Relaxed structures from a DFT study of As on Ga's site at the Ga core of the Frank partial of vacancy type in GaAs (F-43m)

They can include metastable forms and reference structures, such as a clean host or a free molecule. Learned potentials proposed many of the starting structures, and made any amorphous part.

The defect in the dipole's cell (As309Ga307), relaxed in r2SCAN:
616
Lattice="21.3215 -21.2769 -1.8854 20.0624 21.2769 1.9412 0 0 16.0337" pbc="T T T"
As 23.968 -11.873 0.05
Ga 26.287 -11.041 0.028
As 26.292 -8.584 0.032
Ga 28.54 -7.62 0.007
As 33.069 -7.458 0.031
Ga 7.863 -6.638 0.043
Ga 35.271 -6.262 0.049
As 28.515 -5.212 0.023
Ga 24.011 -4.546 0.041
As 7.915 -4.167 0.032
Ga 30.558 -3.886 0.034
As 35.279 -3.735 0.049
Ga 10.278 -3.616 -0.034
Ga 3.352 -2.945 0.027
As 24.106 -2.112 0.039
Ga 29.547 -1.703 0.038
Ga 26.37 -1.23 0.023
As 3.496 -0.461 0.04
As 37.71 -0.351 0.047
As 19.103 -18.337 0.091
Ga 21.49 -17.575 0.093
As 21.581 -15.113 0.072
Ga 23.938 -14.336 0.059
Ga 16.944 -14.097 0.077
As 17.001 -11.633 0.071
Ga 19.346 -10.946 0.065
Ga 12.431 -10.402 0.079
As 19.379 -8.497 0.062
As 12.445 -7.947 0.089
Ga 21.701 -7.754 0.052
Ga 14.813 -7.388 0.059
As 21.71 -5.309 0.053
As 14.847 -4.957 0.06
Ga 17.193 -4.328 0.066
Ga 37.637 -2.847 0.052
As 17.247 -1.91 0.088
Ga 19.562 -1.175 0.068
Ga 12.703 -0.595 0.093
Ga 14.956 2.116 0.216
As 12.6 1.737 0.867
Ga 9.472 7.566 1.786
As 7.358 6.184 1.938
As 14.092 7.653 1.922
As 9.531 10.024 1.875
As 23.231 10.866 1.886
As 16.291 11.026 1.94
Ga 11.683 11.33 1.911
Ga 18.588 11.877 1.937
Ga 20.957 15.16 1.932
As 21.032 17.607 1.937
Ga 27.458 -14.29 2.034
As 27.472 -11.789 2.04
Ga 29.685 -10.627 2.014
As 29.762 -8.164 2.031
Ga 25.152 -7.768 2.039
Ga 31.893 -6.788 2.04
As 25.154 -5.317 2.042
Ga 27.414 -4.391 2.026
As 31.89 -4.277 2.04
As 4.518 -3.806 2.031
Ga 6.904 -3.146 2.034
Ga 34.055 -2.935 2.046
As 27.732 -1.96 2.03
Ga 22.999 -1.252 2.048
As 7.181 -0.637 2.021
As 34.066 -0.306 2.04
Ga 4.814 0.324 2.02
Ga 31.875 0.993 2.031
As 22.992 1.175 2.045
Ga 25.3 1.946 2.034
As 4.968 2.824 2.009
As 32.157 3.476 2.023
Ga 7.376 3.609 2.017
Ga 34.54 4.033 2.024
As 25.305 4.352 2.024
As 18.537 4.518 2.044
Ga 27.649 4.924 2.021
Ga 20.826 5.293 2.025
As 34.651 6.52 2.014
As 27.727 7.358 2.006
As 20.843 7.733 1.988
Ga 30.105 7.864 2.009
Ga 23.166 8.434 1.988
Ga 16.336 8.583 1.962
As 30.126 10.321 2.001
Ga 25.547 11.608 1.986
As 25.556 14.056 1.978
As 18.632 14.332 1.95
As 22.678 -18.401 2.102
Ga 17.935 -17.485 2.093
As 25.116 -15.145 2.067
As 18.061 -15.007 2.08
Ga 20.422 -14.274 2.078
As 20.478 -11.811 2.068
As 13.548 -11.334 2.071
Ga 22.814 -11.043 2.056
Ga 15.899 -10.713 2.074
As 22.842 -8.586 2.053
As 15.922 -8.263 2.074
As 8.956 -7.566 2.054
Ga 18.269 -7.621 2.067
Ga 11.307 -6.962 2.064
As 18.296 -5.185 2.071
As 11.323 -4.478 2.069
Ga 20.61 -4.454 2.059
Ga 13.732 -4.114 2.065
As 20.691 -2.018 2.061
As 13.707 -1.719 2.074
Ga 16.084 -1.077 2.08
Ga 38.948 0.46 2.05
As 16.256 1.314 2.092
Ga 18.523 2.089 2.062
Ga 13.994 5.26 2.126
As 11.57 4.744 2.534
As 12.741 1.494 3.383
As 10.849 6.881 3.662
Ga 12.896 8.276 3.905
As 12.89 10.709 3.923
As 15.146 14.25 3.942
As 17.501 17.604 3.946
As 19.966 20.886 3.947
Ga 26.274 -11.041 4.045
As 26.283 -8.581 4.046
As 12.447 -7.935 4.045
Ga 28.515 -7.586 4.027
As 33.075 -7.471 4.042
As 28.501 -5.188 4.038
Ga 24.015 -4.548 4.049
Ga 30.555 -3.882 4.041
As 35.28 -3.736 4.048
Ga 3.353 -2.949 4.029
Ga 29.545 -1.7 4.02
Ga 26.372 -1.235 4.046
As 3.501 -0.467 4
Ga 1.16 0.404 3.996
As 30.536 0.498 4.04
Ga 35.358 0.517 4.036
As 26.402 1.145 4.047
Ga 15.036 2.104 4.027
As 8.555 2.619 4.047
As 35.616 3.049 4.032
Ga 3.748 3.655 3.996
As 28.738 4.116 4.045
As 21.917 4.448 4.038
Ga 31.125 4.479 4.039
Ga 24.226 5.181 4.045
Ga 17.424 5.332 4.047
As 31.212 6.938 4.019
Ga 33.575 7.483 4.02
As 24.277 7.611 4.007
As 17.428 7.763 3.987
Ga 26.616 8.271 3.99
Ga 19.727 8.55 3.998
As 26.643 10.706 3.991
As 19.642 10.992 3.962
Ga 29.018 11.25 4.001
Ga 15.128 11.772 3.951
As 22.083 11.81 3.994
As 22.109 14.438 3.954
Ga 24.486 15.005 3.98
Ga 17.461 15.135 3.954
Ga 19.868 18.41 3.955
As 19.104 -18.336 4.101
Ga 21.492 -17.579 4.107
As 21.579 -15.116 4.085
Ga 23.935 -14.339 4.074
Ga 16.943 -14.103 4.083
As 23.96 -11.875 4.063
As 17.001 -11.639 4.075
Ga 19.346 -10.948 4.072
Ga 12.438 -10.39 4.06
As 19.38 -8.498 4.069
Ga 21.703 -7.755 4.059
Ga 14.812 -7.368 4.084
Ga 7.852 -6.637 4.058
Ga 35.273 -6.264 4.057
As 21.713 -5.311 4.061
As 14.838 -4.931 4.093
Ga 17.189 -4.324 4.076
As 7.899 -4.162 4.061
Ga 37.636 -2.846 4.062
As 24.107 -2.114 4.054
As 17.247 -1.906 4.066
Ga 19.561 -1.168 4.056
Ga 12.706 -0.79 4.134
As 37.708 -0.35 4.053
Ga 8.25 0.119 4.149
As 19.563 1.262 4.092
Ga 21.863 2.014 4.05
As 15.163 4.496 4.087
Ga 10.267 -3.643 4.177
Ga 11.029 3.092 4.251
As 10.351 -1.223 4.816
Ga 28.615 1.825 4.801
Ga 9.557 7.325 5.786
As 9.597 9.873 5.832
As 7.346 6.148 5.901
As 13.992 7.522 5.94
Ga 11.683 11.308 5.925
Ga 27.492 -14.31 6.047
As 27.487 -11.804 6.036
Ga 29.715 -10.67 5.957
As 29.775 -8.192 6.004
Ga 31.891 -6.785 6.037
Ga 27.412 -4.381 6.046
As 31.89 -4.271 6.046
As 4.468 -3.846 6.04
As 27.75 -1.954 6.046
As 34.127 -0.336 6.049
Ga 4.665 0.343 6.031
Ga 31.935 0.872 6.041
Ga 25.226 1.905 6.041
As 4.951 2.825 6
As 32.154 3.412 6.031
Ga 7.375 3.602 6.019
Ga 34.526 4.024 6.035
As 25.346 4.333 6.032
Ga 27.674 5.058 6.027
Ga 20.809 5.283 6.045
As 34.649 6.512 6.027
As 27.713 7.456 6.016
As 20.859 7.726 6.004
Ga 30.109 7.884 6.017
Ga 23.186 8.422 6.034
Ga 16.248 8.513 5.982
As 30.135 10.337 6.009
As 16.273 10.979 5.966
Ga 25.562 11.58 6.017
Ga 18.576 11.85 5.989
As 25.553 14.037 5.986
As 18.626 14.313 5.96
Ga 20.957 15.138 5.986
As 21.034 17.591 5.974
As 22.691 -18.398 6.115
Ga 17.933 -17.485 6.103
As 25.135 -15.145 6.075
As 18.058 -15.006 6.09
Ga 20.417 -14.272 6.085
As 20.476 -11.81 6.077
As 13.538 -11.314 6.078
Ga 22.81 -11.041 6.067
Ga 15.898 -10.727 6.079
As 22.84 -8.583 6.064
As 15.923 -8.282 6.076
Ga 25.149 -7.762 6.051
As 8.971 -7.573 6.06
Ga 18.267 -7.626 6.074
Ga 11.356 -7.09 6.076
As 25.153 -5.312 6.054
As 18.291 -5.192 6.076
As 11.411 -4.663 6.084
Ga 20.605 -4.461 6.065
Ga 13.746 -4.01 6.1
Ga 6.836 -3.165 6.062
Ga 34.07 -2.951 6.053
As 20.662 -2.027 6.067
As 13.856 -1.566 6.141
Ga 22.974 -1.263 6.056
Ga 16.206 -1.035 6.087
As 6.923 -0.634 6.082
Ga 38.954 0.462 6.06
As 22.946 1.164 6.052
As 16.057 1.367 6.133
Ga 18.39 2.105 6.081
As 18.508 4.53 6.071
Ga 13.896 5.072 6.075
As 23.257 10.84 6.111
As 12.107 3.428 6.386
As 10.382 -1.186 7.342
Ga 28.615 1.827 7.275
As 10.703 6.86 7.843
Ga 12.827 8.199 7.936
As 12.867 10.66 7.937
Ga 26.286 -11.04 8.044
As 26.292 -8.583 8.049
Ga 28.539 -7.618 8.023
As 33.068 -7.457 8.048
As 28.514 -5.21 8.038
As 7.914 -4.169 8.048
Ga 10.278 -3.616 7.985
Ga 3.351 -2.953 8.046
Ga 26.368 -1.23 8.04
Ga 8.332 0.208 7.963
Ga 1.159 0.408 8.037
As 30.535 0.498 8.04
As 26.402 1.149 8.036
As 8.584 2.822 8.045
As 35.616 3.047 8.039
Ga 3.769 3.656 8.005
As 28.738 4.121 8.014
As 21.926 4.443 8.043
Ga 31.126 4.48 8.019
Ga 24.238 5.161 8.032
As 31.212 6.939 8.02
Ga 33.572 7.497 8.025
As 24.286 7.584 8.04
As 17.447 7.778 7.982
Ga 26.616 8.268 8.039
Ga 19.74 8.579 7.995
As 26.661 10.702 8.029
As 19.75 11.028 7.98
Ga 29.028 11.245 8.022
Ga 15.1 11.756 7.96
Ga 22.075 11.789 8.018
As 15.139 14.244 7.951
As 22.11 14.247 7.972
Ga 24.459 14.961 7.987
Ga 17.46 15.131 7.963
As 17.502 17.604 7.955
Ga 19.87 18.426 7.972
As 19.989 20.899 7.961
As 19.104 -18.339 8.107
Ga 21.49 -17.573 8.109
As 21.58 -15.111 8.089
Ga 23.938 -14.335 8.076
Ga 16.945 -14.097 8.094
As 23.967 -11.873 8.066
As 17.001 -11.633 8.087
Ga 19.346 -10.946 8.081
Ga 12.438 -10.402 8.099
As 19.379 -8.497 8.079
As 12.446 -7.947 8.106
Ga 21.701 -7.753 8.069
Ga 14.814 -7.388 8.075
Ga 7.865 -6.639 8.059
Ga 35.271 -6.261 8.067
As 21.71 -5.309 8.069
As 14.848 -4.957 8.077
Ga 24.011 -4.545 8.058
Ga 17.193 -4.328 8.083
Ga 30.557 -3.883 8.051
As 35.278 -3.734 8.066
Ga 37.635 -2.849 8.071
As 24.105 -2.112 8.056
As 17.247 -1.91 8.105
Ga 29.546 -1.701 8.054
Ga 19.562 -1.175 8.085
Ga 12.703 -0.593 8.11
As 3.494 -0.467 8.058
As 37.708 -0.352 8.065
Ga 35.359 0.516 8.061
As 19.569 1.255 8.054
Ga 21.866 2.01 8.058
As 15.113 4.519 8.117
Ga 17.388 5.347 8.08
Ga 14.958 2.116 8.232
Ga 10.729 4.354 8.159
As 12.602 1.739 8.883
Ga 9.471 7.566 9.803
As 14.092 7.654 9.94
As 9.529 10.024 9.893
Ga 11.679 11.331 9.93
Ga 29.682 -10.625 10.03
As 29.761 -8.162 10.047
Ga 27.412 -4.391 10.042
As 4.503 -3.832 10.048
Ga 6.893 -3.165 10.05
As 27.732 -1.961 10.046
As 7.171 -0.651 10.039
Ga 4.811 0.32 10.037
Ga 31.876 0.993 10.047
As 4.968 2.821 10.026
As 32.157 3.476 10.039
Ga 7.375 3.608 10.034
Ga 34.541 4.033 10.041
Ga 27.652 4.923 10.041
Ga 20.828 5.3 10.044
As 7.357 6.184 9.955
As 34.651 6.519 10.03
As 27.73 7.356 10.027
As 20.847 7.74 10.011
Ga 30.108 7.862 10.029
Ga 23.162 8.475 10.019
Ga 16.336 8.583 9.98
As 30.136 10.319 10.025
As 23.191 10.92 10.015
As 16.305 11.025 9.965
Ga 25.53 11.605 10.01
Ga 18.61 11.867 9.979
As 25.562 14.053 9.994
As 18.636 14.323 9.969
Ga 20.976 15.106 9.977
As 21.042 17.568 9.972
As 22.679 -18.398 10.116
Ga 17.935 -17.485 10.109
As 25.116 -15.144 10.083
As 18.061 -15.007 10.097
Ga 20.422 -14.273 10.094
Ga 27.457 -14.288 10.05
As 20.478 -11.811 10.085
As 27.47 -11.788 10.056
As 13.554 -11.335 10.09
Ga 22.814 -11.043 10.073
Ga 15.904 -10.714 10.092
As 22.841 -8.586 10.07
As 15.922 -8.263 10.091
Ga 25.151 -7.768 10.056
As 8.959 -7.566 10.071
Ga 18.269 -7.621 10.084
Ga 11.309 -6.962 10.08
Ga 31.891 -6.785 10.056
As 25.153 -5.318 10.058
As 18.296 -5.185 10.088
As 11.324 -4.478 10.086
Ga 20.61 -4.455 10.077
As 31.89 -4.274 10.056
Ga 13.733 -4.113 10.082
Ga 34.053 -2.933 10.063
As 20.691 -2.019 10.079
As 13.707 -1.718 10.091
Ga 22.998 -1.252 10.065
Ga 16.085 -1.076 10.097
As 34.066 -0.304 10.057
Ga 38.95 0.458 10.066
As 22.992 1.174 10.063
As 16.258 1.315 10.109
Ga 25.303 1.938 10.056
Ga 18.525 2.092 10.079
As 25.311 4.341 10.053
As 18.54 4.522 10.061
Ga 13.995 5.26 10.143
As 11.571 4.744 10.552
As 12.746 1.498 11.4
As 10.848 6.881 11.679
Ga 12.895 8.278 11.922
As 12.888 10.711 11.939
Ga 28.515 -7.585 12.044
Ga 3.351 -2.955 12.043
Ga 29.544 -1.7 12.036
As 3.499 -0.47 12.016
Ga 1.161 0.408 12.006
Ga 15.042 2.111 12.044
As 35.616 3.05 12.049
Ga 3.748 3.656 12.011
As 31.215 6.935 12.037
Ga 33.577 7.482 12.038
As 24.275 7.617 12.023
As 17.439 7.779 12.004
Ga 26.614 8.275 12.008
Ga 19.735 8.586 12.015
As 26.645 10.71 12.008
As 19.747 11.035 11.99
Ga 29.02 11.251 12.019
Ga 15.127 11.771 11.967
Ga 22.075 11.798 12.004
As 15.146 14.25 11.958
As 22.118 14.256 11.985
Ga 24.471 14.971 11.998
Ga 17.464 15.132 11.97
As 17.501 17.602 11.963
Ga 19.871 18.402 11.971
As 19.967 20.88 11.963
As 19.103 -18.335 12.118
Ga 21.492 -17.579 12.122
As 21.579 -15.116 12.101
Ga 23.935 -14.339 12.091
Ga 16.944 -14.104 12.1
As 23.96 -11.875 12.08
As 17.003 -11.639 12.093
Ga 26.274 -11.04 12.062
Ga 19.347 -10.948 12.09
Ga 12.442 -10.39 12.076
As 26.283 -8.581 12.063
As 19.38 -8.499 12.086
As 12.448 -7.935 12.062
Ga 21.703 -7.756 12.076
As 33.073 -7.469 12.057
Ga 14.813 -7.368 12.101
Ga 7.858 -6.635 12.075
Ga 35.272 -6.262 12.071
As 21.713 -5.312 12.078
As 28.501 -5.187 12.055
As 14.839 -4.931 12.109
Ga 24.015 -4.548 12.066
Ga 17.19 -4.324 12.093
As 7.899 -4.161 12.079
Ga 30.555 -3.881 12.057
As 35.277 -3.735 12.063
Ga 37.633 -2.847 12.076
As 24.106 -2.116 12.071
As 17.248 -1.905 12.083
Ga 19.561 -1.167 12.073
Ga 26.373 -1.242 12.063
As 37.707 -0.35 12.068
As 30.538 0.497 12.056
Ga 35.358 0.518 12.052
As 26.406 1.137 12.066
As 19.564 1.263 12.109
Ga 21.864 2.015 12.067
As 8.554 2.615 12.061
As 28.741 4.114 12.063
As 21.918 4.449 12.055
As 15.171 4.504 12.103
Ga 31.128 4.478 12.057
Ga 24.225 5.186 12.063
Ga 17.433 5.346 12.063
Ga 10.268 -3.64 12.192
Ga 12.709 -0.786 12.15
Ga 8.246 0.113 12.164
Ga 11.029 3.091 12.266
As 10.352 -1.221 12.83
Ga 28.617 1.823 12.819
Ga 9.556 7.326 13.802
As 9.593 9.874 13.846
As 7.345 6.148 13.916
Ga 11.677 11.309 13.938
Ga 29.715 -10.67 13.974
As 29.775 -8.192 14.02
Ga 4.666 0.344 14.045
As 4.951 2.825 14.015
As 32.156 3.411 14.049
Ga 7.375 3.603 14.033
As 25.35 4.328 14.042
Ga 27.676 5.058 14.043
As 34.65 6.511 14.045
As 13.992 7.523 13.955
As 27.714 7.456 14.031
As 20.859 7.732 14.015
Ga 30.11 7.883 14.033
Ga 16.248 8.515 13.996
Ga 23.171 8.478 14.024
As 30.14 10.336 14.023
As 23.19 10.921 14.002
As 16.277 10.979 13.977
Ga 25.534 11.587 14.016
Ga 18.585 11.845 13.985
As 25.561 14.04 14.006
As 18.625 14.309 13.977
Ga 20.966 15.102 13.983
As 21.039 17.566 13.977
As 22.69 -18.4 14.13
Ga 17.932 -17.484 14.12
As 25.135 -15.145 14.092
As 18.058 -15.005 14.108
Ga 20.418 -14.273 14.103
Ga 27.492 -14.31 14.064
As 20.477 -11.81 14.095
As 27.487 -11.805 14.053
As 13.538 -11.314 14.096
Ga 22.811 -11.041 14.084
Ga 15.898 -10.727 14.096
As 22.84 -8.583 14.081
As 15.923 -8.283 14.093
Ga 25.15 -7.763 14.069
As 8.972 -7.572 14.078
Ga 18.267 -7.626 14.091
Ga 11.357 -7.09 14.094
Ga 31.892 -6.785 14.054
As 25.154 -5.313 14.071
As 18.291 -5.192 14.093
As 11.411 -4.662 14.099
Ga 20.605 -4.461 14.082
Ga 27.413 -4.383 14.064
As 31.89 -4.272 14.062
Ga 13.746 -4.009 14.116
As 4.468 -3.844 14.057
Ga 6.836 -3.164 14.081
Ga 34.07 -2.951 14.07
As 20.663 -2.027 14.084
As 27.752 -1.956 14.064
Ga 22.974 -1.263 14.072
Ga 16.206 -1.033 14.104
As 6.924 -0.633 14.101
As 34.128 -0.336 14.065
Ga 38.953 0.464 14.073
Ga 31.936 0.871 14.057
As 22.947 1.163 14.068
Ga 25.228 1.901 14.055
Ga 18.39 2.108 14.097
Ga 34.527 4.023 14.053
As 18.51 4.534 14.087
Ga 13.898 5.074 14.089
Ga 20.811 5.289 14.06
As 13.857 -1.566 14.158
As 16.058 1.369 14.15
As 12.108 3.432 14.4
Ga 28.617 1.826 15.292
As 10.382 -1.185 15.357
As 10.702 6.861 15.858
As 12.864 10.66 15.947
Ga 8.338 0.216 15.978
Ga 1.157 0.405 16.049
Ga 3.768 3.656 16.021
As 28.738 4.121 16.031
Ga 31.126 4.48 16.037
Ga 24.235 5.171 16.027
As 31.212 6.939 16.037
Ga 33.572 7.497 16.042
As 24.279 7.598 16.021
As 17.445 7.778 15.998
Ga 12.827 8.199 15.952
Ga 19.739 8.58 16.005
As 26.65 10.705 16.026
As 19.744 11.029 15.99
Ga 29.02 11.247 16.024
Ga 15.095 11.757 15.967
Ga 22.063 11.8 15.983
As 15.137 14.245 15.965
As 22.108 14.255 15.994
Ga 24.459 14.963 16.001
Ga 17.456 15.133 15.974
As 17.5 17.606 15.967
Ga 19.867 18.432 15.966
As 19.988 20.903 15.963
As 30.536 0.497 16.056
Ga 35.359 0.515 16.078
As 26.403 1.15 16.053
As 19.569 1.255 16.07
Ga 21.866 2.011 16.073
As 8.585 2.827 16.06
As 35.616 3.046 16.057
As 21.926 4.444 16.057
As 15.112 4.519 16.133
Ga 17.388 5.347 16.096
Ga 26.613 8.271 16.052
Ga 10.729 4.356 16.174
